Relaxed surfaces of Ge5Pd5Mg3Li13Te3 (R3m)

Miller indices refer to the conventional cell with roughly a = 4.4 Å, c = 87.9 Å. A slab's termination, or an adsorbate's site, needn't be the most stable one. Unless it was free, the lattice is the bulk crystal's, which may come from another functional.

A (0001) slab (5 Ge, 13 Li, 3 Mg, 5 Pd and 3 Te atoms), relaxed in r2SCAN+rVV10 with the first 21 atoms held:
29
Lattice="4.3741 0 0 -2.1871 3.7881 0 0 0 41.7314" pbc="T T F"
Ge 0 2.525 12.016
Pd 0 0 12.62
Mg 2.187 1.263 13.571
Li 0 2.525 14.683
Ge 0 0 15.322
Pd 2.187 1.263 16.222
Li 0 2.525 17.176
Li 0 0 17.88
Ge 2.187 1.263 18.814
Pd 0 2.525 19.749
Mg 0 0 20.583
Li 2.187 1.263 21.488
Ge 0 2.525 22.403
Pd 0 0 23.28
Mg 2.187 1.263 24.164
Li 0 2.525 25.139
Ge 0 0 25.95
Pd 2.187 1.263 26.757
Li 0 2.525 27.603
Li 0 0 28.552
Te 2.187 1.263 29.659
Li 0 0 7.294
Te 2.187 1.263 8.081
Li 0 2.525 9.182
Li 2.187 1.263 10.833
Li 0 2.525 30.757
Li 2.187 1.263 32.504
Te 0 2.525 33.568
Li 0 0 34.369

A (0001) slab (5 Ge, 13 Li, 3 Mg, 5 Pd and 3 Te atoms), relaxed in r2SCAN+rVV10 with the first 20 atoms held:
29
Lattice="4.3741 0 0 -2.1871 3.7881 0 0 0 42.6009" pbc="T T F"
Te 0 2.525 12.136
Li 0 0 13.18
Li 0 2.525 14.998
Te 0 0 15.948
Li 2.187 1.263 17.053
Li 0 0 18.699
Ge 2.187 1.263 19.854
Pd 0 2.525 20.458
Mg 0 0 21.409
Li 2.187 1.263 22.521
Ge 0 2.525 23.16
Pd 0 0 24.06
Li 2.187 1.263 25.014
Li 0 2.525 25.718
Ge 0 0 26.652
Pd 2.187 1.263 27.587
Mg 0 2.525 28.421
Li 0 0 29.326
Ge 2.187 1.263 30.241
Pd 0 2.525 31.117
Li 0 0 7.485
Te 2.187 1.263 8.287
Li 0 2.525 9.339
Li 2.187 1.263 11.124
Mg 0 0 31.928
Li 2.187 1.263 33.035
Ge 0 2.525 34.078
Pd 0 0 34.434
Li 2.187 1.263 35.572
